Relaxed structures from a DFT study of Ca on Mo's site in Mo (Im-3m)

They can include metastable forms and reference structures, such as a clean host or a free molecule. Learned potentials proposed many of the starting structures, and made any amorphous part.

A periodic cell (CaMo215), relaxed in r2SCAN:
216
Lattice="-9.4532 9.4532 9.4532 9.4532 -9.4532 9.4532 9.4532 9.4532 -9.4532" pbc="T T T"
Mo 7.829 7.829 -7.829
Mo 6.306 6.306 -6.306
Mo 9.453 6.292 -6.292
Mo 6.292 9.453 -6.292
Mo 4.727 4.727 -4.727
Mo 7.88 4.728 -4.728
Mo 11.027 4.728 -4.728
Mo 4.728 7.88 -4.728
Mo 7.878 7.878 -4.708
Mo 4.728 11.027 -4.728
Mo 6.299 3.151 -3.151
Mo 12.607 3.151 -3.151
Mo 3.151 6.299 -3.151
Mo 6.302 6.302 -3.154
Mo 3.151 12.607 -3.151
Mo 3.147 3.147 -3.147
Mo 9.453 3.15 -3.15
Mo 9.453 6.301 -3.146
Mo 3.15 9.453 -3.15
Mo 6.301 9.453 -3.146
Mo 1.624 1.624 -1.624
Mo 4.745 1.576 -1.576
Mo 7.882 1.576 -1.576
Mo 11.025 1.576 -1.576
Mo 14.161 1.576 -1.576
Mo 1.576 4.745 -1.576
Mo 4.726 4.726 -1.573
Mo 7.877 4.727 -1.576
Mo 11.029 4.727 -1.576
Mo 1.576 7.882 -1.576
Mo 4.727 7.877 -1.576
Mo 7.877 7.877 -1.572
Mo 1.576 11.025 -1.576
Mo 4.727 11.029 -1.576
Mo 1.576 14.161 -1.576
Ca 0 0 0
Mo 3.17 0 0
Mo 6.309 0 0
Mo 9.453 0 0
Mo 12.597 0 0
Mo 15.736 0 0
Mo 0 3.17 0
Mo 3.161 3.161 0
Mo 6.307 3.153 0
Mo 9.453 3.152 0
Mo 12.599 3.153 0
Mo 0 6.309 0
Mo 3.153 6.307 0
Mo 6.303 6.303 0
Mo 9.453 6.301 0
Mo 0 9.453 0
Mo 3.152 9.453 0
Mo 6.301 9.453 0
Mo 0 12.597 0
Mo 3.153 12.599 0
Mo 0 15.736 0
Mo 1.624 -1.624 1.624
Mo 4.745 -1.576 1.576
Mo 7.882 -1.576 1.576
Mo 11.025 -1.576 1.576
Mo 14.161 -1.576 1.576
Mo -1.624 1.624 1.624
Mo 1.624 1.624 1.624
Mo 4.745 1.576 1.576
Mo 7.882 1.576 1.576
Mo 11.025 1.576 1.576
Mo 14.161 1.576 1.576
Mo -1.576 4.745 1.576
Mo 1.576 4.745 1.576
Mo 4.726 4.726 1.573
Mo 7.877 4.727 1.576
Mo 11.029 4.727 1.576
Mo -1.576 7.882 1.576
Mo 1.576 7.882 1.576
Mo 4.727 7.877 1.576
Mo 7.877 7.877 1.572
Mo -1.576 11.025 1.576
Mo 1.576 11.025 1.576
Mo 4.727 11.029 1.576
Mo -1.576 14.161 1.576
Mo 1.576 14.161 1.576
Mo 3.147 -3.147 3.147
Mo 9.453 -3.15 3.15
Mo -3.147 3.147 3.147
Mo 3.147 3.147 3.147
Mo 9.453 3.15 3.15
Mo 9.453 6.301 3.146
Mo -3.15 9.453 3.15
Mo 3.15 9.453 3.15
Mo 6.301 9.453 3.146
Mo 6.299 -3.151 3.151
Mo 12.607 -3.151 3.151
Mo 0 0 3.17
Mo 3.161 0 3.161
Mo 6.307 0 3.153
Mo 9.453 0 3.152
Mo 12.599 0 3.153
Mo 0 3.161 3.161
Mo 6.299 3.151 3.151
Mo 12.607 3.151 3.151
Mo -3.151 6.299 3.151
Mo 0 6.307 3.153
Mo 3.151 6.299 3.151
Mo 6.302 6.302 3.154
Mo 0 9.453 3.152
Mo -3.151 12.607 3.151
Mo 0 12.599 3.153
Mo 3.151 12.607 3.151
Mo 4.727 -4.727 4.727
Mo 7.88 -4.728 4.728
Mo 11.027 -4.728 4.728
Mo 1.576 -1.576 4.745
Mo 4.726 -1.573 4.726
Mo 7.877 -1.576 4.727
Mo 11.029 -1.576 4.727
Mo -1.576 1.576 4.745
Mo 1.576 1.576 4.745
Mo 4.726 1.573 4.726
Mo 7.877 1.576 4.727
Mo 11.029 1.576 4.727
Mo -4.727 4.727 4.727
Mo -1.573 4.726 4.726
Mo 1.573 4.726 4.726
Mo 4.727 4.727 4.727
Mo 7.88 4.728 4.728
Mo 11.027 4.728 4.728
Mo -4.728 7.88 4.728
Mo -1.576 7.877 4.727
Mo 1.576 7.877 4.727
Mo 4.728 7.88 4.728
Mo 7.878 7.878 4.708
Mo -4.728 11.027 4.728
Mo -1.576 11.029 4.727
Mo 1.576 11.029 4.727
Mo 4.728 11.027 4.728
Mo 6.306 -6.306 6.306
Mo 9.453 -6.292 6.292
Mo 3.151 -3.151 6.299
Mo 6.302 -3.154 6.302
Mo 9.453 -3.146 6.301
Mo 0 0 6.309
Mo 3.153 0 6.307
Mo 6.303 0 6.303
Mo 9.453 0 6.301
Mo 9.453 3.146 6.301
Mo -3.151 3.151 6.299
Mo 0 3.153 6.307
Mo 3.151 3.151 6.299
Mo 6.302 3.154 6.302
Mo -6.306 6.306 6.306
Mo -3.154 6.302 6.302
Mo 0 6.303 6.303
Mo 3.154 6.302 6.302
Mo 6.306 6.306 6.306
Mo 9.453 6.292 6.292
Mo -6.292 9.453 6.292
Mo -3.146 9.453 6.301
Mo 0 9.453 6.301
Mo 3.146 9.453 6.301
Mo 6.292 9.453 6.292
Mo 7.829 -7.829 7.829
Mo -7.829 7.829 7.829
Mo 7.829 7.829 7.829
Mo 4.728 -4.728 7.88
Mo 7.878 -4.708 7.878
Mo 1.576 -1.576 7.882
Mo 4.727 -1.576 7.877
Mo 7.877 -1.572 7.877
Mo -1.576 1.576 7.882
Mo 1.576 1.576 7.882
Mo 4.727 1.576 7.877
Mo 7.877 1.572 7.877
Mo -4.728 4.728 7.88
Mo -1.576 4.727 7.877
Mo 1.576 4.727 7.877
Mo 4.728 4.728 7.88
Mo 7.878 4.708 7.878
Mo -4.708 7.878 7.878
Mo -1.572 7.877 7.877
Mo 1.572 7.877 7.877
Mo 4.708 7.878 7.878
Mo 6.292 -6.292 9.453
Mo 3.15 -3.15 9.453
Mo 6.301 -3.146 9.453
Mo 0 0 9.453
Mo 3.152 0 9.453
Mo 6.301 0 9.453
Mo -3.15 3.15 9.453
Mo 3.15 3.15 9.453
Mo 6.301 3.146 9.453
Mo 0 3.152 9.453
Mo -6.292 6.292 9.453
Mo -3.146 6.301 9.453
Mo 0 6.301 9.453
Mo 3.146 6.301 9.453
Mo 6.292 6.292 9.453
Mo 4.728 -4.728 11.027
Mo 1.576 -1.576 11.025
Mo 4.727 -1.576 11.029
Mo -1.576 1.576 11.025
Mo 1.576 1.576 11.025
Mo 4.727 1.576 11.029
Mo -4.728 4.728 11.027
Mo -1.576 4.727 11.029
Mo 1.576 4.727 11.029
Mo 4.728 4.728 11.027
Mo 3.151 -3.151 12.607
Mo 0 0 12.597
Mo 3.153 0 12.599
Mo -3.151 3.151 12.607
Mo 0 3.153 12.599
Mo 3.151 3.151 12.607
Mo 1.576 -1.576 14.161
Mo -1.576 1.576 14.161
Mo 1.576 1.576 14.161
Mo 0 0 15.736
